Relaxed structures from a DFT study of an N dangling bond (backed by two Si) near the interface of Si4O5N2 on Si(001)

They can include metastable forms and reference structures, such as a clean host or a free molecule. Learned potentials proposed many of the starting structures, and made any amorphous part.

A reaction's end (H6N22O54Si154), relaxed in HSE06:
236
Lattice="11.5491 0 0 0 11.5491 0 -0.5436 -0.5228 28.8671" pbc="T T T"
O 10.92 7.296 0.146
O 3.294 11.312 0.339
O 0.386 11.35 0.325
Si 10.294 11.413 0.524
Si 9.306 3.82 0.596
O 5.108 6.019 0.633
Si 4.934 11.243 0.638
Si 2.202 3.569 0.656
Si 4.561 7.536 0.683
Si 5.186 3.296 0.842
Si 9.479 7.445 0.989
Si 2.264 7.591 1.049
Si 1.838 11.35 1.136
Si 9.562 1.778 1.842
O 5.566 8.077 1.841
Si 1.794 5.523 2.044
Si 9.555 9.569 1.973
Si 5.473 1.458 2.139
Si 5.459 5.239 2.068
Si 1.84 1.832 2.235
Si 9.384 5.519 2.229
Si 5.532 9.661 2.302
Si 1.809 9.428 2.402
Si 7.575 1.716 3.273
Si 11.358 1.857 3.426
Si 7.395 5.604 3.424
Si 11.401 5.554 3.441
Si 7.618 9.648 3.399
Si 3.641 5.555 3.533
Si 11.331 9.454 3.533
Si 3.693 1.721 3.641
Si 3.686 9.561 3.752
Si 7.494 3.647 4.74
Si 7.497 7.607 4.713
Si 7.58 -0.069 4.827
Si 11.353 7.494 4.824
Si 11.363 11.447 4.795
Si 3.696 3.679 4.932
Si 11.377 3.7 4.872
Si 3.693 7.511 4.89
Si 3.639 11.444 5.062
Si 9.404 7.53 6.145
Si 9.475 -0.105 6.2
Si 1.743 3.679 6.249
Si 5.644 3.67 6.224
Si 9.411 3.697 6.17
Si 1.731 7.532 6.199
Si 5.64 7.553 6.193
Si 5.657 11.424 6.228
Si 1.665 11.432 6.264
Si 9.416 5.627 7.546
Si 1.707 9.473 7.543
Si 9.443 9.478 7.514
Si 1.722 1.777 7.622
Si 5.626 1.764 7.6
Si 9.452 1.792 7.578
Si 1.743 5.626 7.587
Si 5.647 5.625 7.559
Si 5.616 9.48 7.558
Si 3.679 1.752 8.925
Si 7.536 1.758 8.95
Si 3.698 5.633 8.921
Si 11.351 5.631 8.931
Si 3.648 9.495 8.875
Si 7.538 9.49 8.913
Si 11.355 9.486 8.908
Si 11.362 1.778 8.965
Si 7.532 5.63 8.954
Si -0.175 -0.162 10.316
Si 3.66 -0.169 10.287
Si 7.525 -0.161 10.324
Si -0.175 3.696 10.297
Si 3.685 3.677 10.262
Si 7.522 3.681 10.278
Si -0.175 7.587 10.274
Si 3.66 7.597 10.256
Si 7.532 7.583 10.282
Si 9.437 3.645 11.618
Si 1.772 3.661 11.636
Si 5.598 3.684 11.629
Si 9.463 7.609 11.63
Si 5.583 7.663 11.609
Si 1.764 -0.17 11.688
Si 5.566 -0.16 11.664
Si 9.456 -0.154 11.686
Si 1.747 7.562 11.655
Si 9.483 5.616 12.839
Si 5.537 5.696 12.841
Si 5.565 1.76 13.016
Si 1.757 5.59 12.96
Si 1.747 1.758 13.058
Si 9.444 1.763 13.055
Si 1.804 9.463 13.08
Si 5.616 9.524 13.112
Si 9.448 9.496 13.077
Si 7.515 5.778 14.032
Si -0.212 5.441 14.245
Si 3.698 5.674 14.303
Si -0.182 1.713 14.438
Si 7.482 1.726 14.379
Si 3.675 1.814 14.434
Si -0.151 9.423 14.398
Si 3.713 9.458 14.526
Si 7.556 9.628 14.516
Si 7.332 3.864 15.278
Si -0.123 7.365 15.525
Si 7.531 7.545 15.581
Si 3.615 3.811 15.739
Si -0.185 -0.232 15.806
Si 3.732 -0.099 15.812
Si -0.263 3.619 15.829
Si 3.742 7.468 15.866
Si 7.62 -0.01 16.055
Si 9.067 3.864 16.743
Si 5.626 4.446 16.79
Si 9.486 7.08 16.768
Si 5.788 6.796 16.946
Si 1.692 6.875 16.918
Si 1.746 0.187 17.018
H 1.728 1.687 17.011
Si 1.706 4.371 17.056
Si 5.574 -0.033 17.309
N 9.296 5.43 17.408
Si 9.68 -0.037 17.477
O 8.296 2.758 17.76
O 1.387 7.838 18.22
O 5.358 10.12 18.203
O 6.04 3.947 18.332
N 5.644 1.349 18.422
N 9.762 7.639 18.402
O 9.466 10.233 18.45
O 10.243 1.113 18.535
O 1.982 3.708 18.539
O 6.296 6.979 18.499
Si 6.9 2.596 18.596
Si 9.701 6.015 18.943
Si 1.847 -0.049 19.355
Si 9.384 8.94 19.416
O 11.134 5.459 19.455
Si 4.426 9.947 19.544
N 3.56 -0.098 19.607
O 3.42 8.672 19.553
Si 1.816 8.373 19.676
Si 4.54 1.324 19.789
N 1.048 1.488 19.942
Si 7.145 7.065 19.883
Si 10.871 1.317 20.038
Si 1.923 3.04 20.02
N 7.801 8.67 20.017
N 1.197 9.989 20.046
O 7.409 2.303 20.092
N 8.489 5.932 20.117
N 3.481 2.523 20.566
O 1.368 7.104 20.67
O 10.383 9.027 20.744
O 7.55 -0.308 20.825
Si 0.449 5.71 20.81
O 5.406 9.706 20.804
O 10.62 -0.016 20.904
O 10.156 2.48 20.908
H 6.143 6.835 20.927
O 1.326 4.3 20.957
Si 7.007 9.739 21.073
Si 7.049 1.187 21.233
Si -0.09 10.188 21.172
N 5.368 1.167 21.334
Si 9.021 5.651 21.724
N 10.759 5.888 22.02
H 2.912 0.52 22.087
Si 3.885 1.617 22.068
O 8.66 4.16 22.188
Si 9.249 2.676 22.267
O 7.998 1.654 22.447
O 8.122 6.723 22.532
O 7.274 9.258 22.607
O 0.553 10.372 22.665
Si 7.248 7.805 23.327
O 5.649 7.392 23.391
O 3.95 2.048 23.641
O 10.164 2.442 23.571
Si 10.948 6.193 23.706
H 1.164 4.676 23.767
O 10.823 7.783 24.037
Si 1.002 10.901 24.157
N 0.853 5.475 24.304
O 3.223 8.068 24.347
O 2.5 -0.039 24.381
O 9.666 5.576 24.467
O 0.032 0.547 24.622
Si 4.721 7.573 24.674
Si 3.576 1.065 24.915
Si 10.466 1.663 24.944
N 7.857 7.771 24.916
N 7.087 4.986 25.082
N 0.877 9.494 25.127
Si 8.333 6.03 25.296
Si 10.898 8.756 25.334
O 4.585 6.008 25.424
O 4.885 0.279 25.459
Si 2.182 8.51 25.549
O 9.788 9.913 25.476
O 9.202 0.915 25.622
H 3.71 5.658 25.709
N 5.381 8.602 25.843
O 10.998 2.769 25.987
Si 1.297 5.553 25.961
Si 7.078 8.821 26.034
N 7.261 10.548 26.044
O 3.021 2.016 26.109
Si 5.925 5.069 26.195
O 1.822 7.065 26.202
O 2.576 4.577 26.348
Si 8.89 11.016 26.27
O 2.966 9.369 26.649
Si 5.917 -0.092 26.673
O 10.908 7.877 26.684
N 5.123 3.67 26.821
N 8.865 6.148 26.934
Si 3.432 3.311 27.021
N 0.001 5.232 27.023
Si 4.449 9.087 27.197
O 6.468 1.273 27.344
Si -0.407 3.592 27.358
Si 10.441 6.5 27.411
O 6.275 5.997 27.51
O 7.438 8.361 27.553
Si 7.632 6.777 27.945
N 5.089 10.519 27.899
O 9.21 11.014 27.863
Si 6.08 2.732 27.959
O 0.748 2.846 28.189
O 4.339 7.868 28.228
O 9.899 3.558 28.35
O 7.439 3.403 28.511
H 1.214 7.294 28.553
N 3.193 3.014 28.726
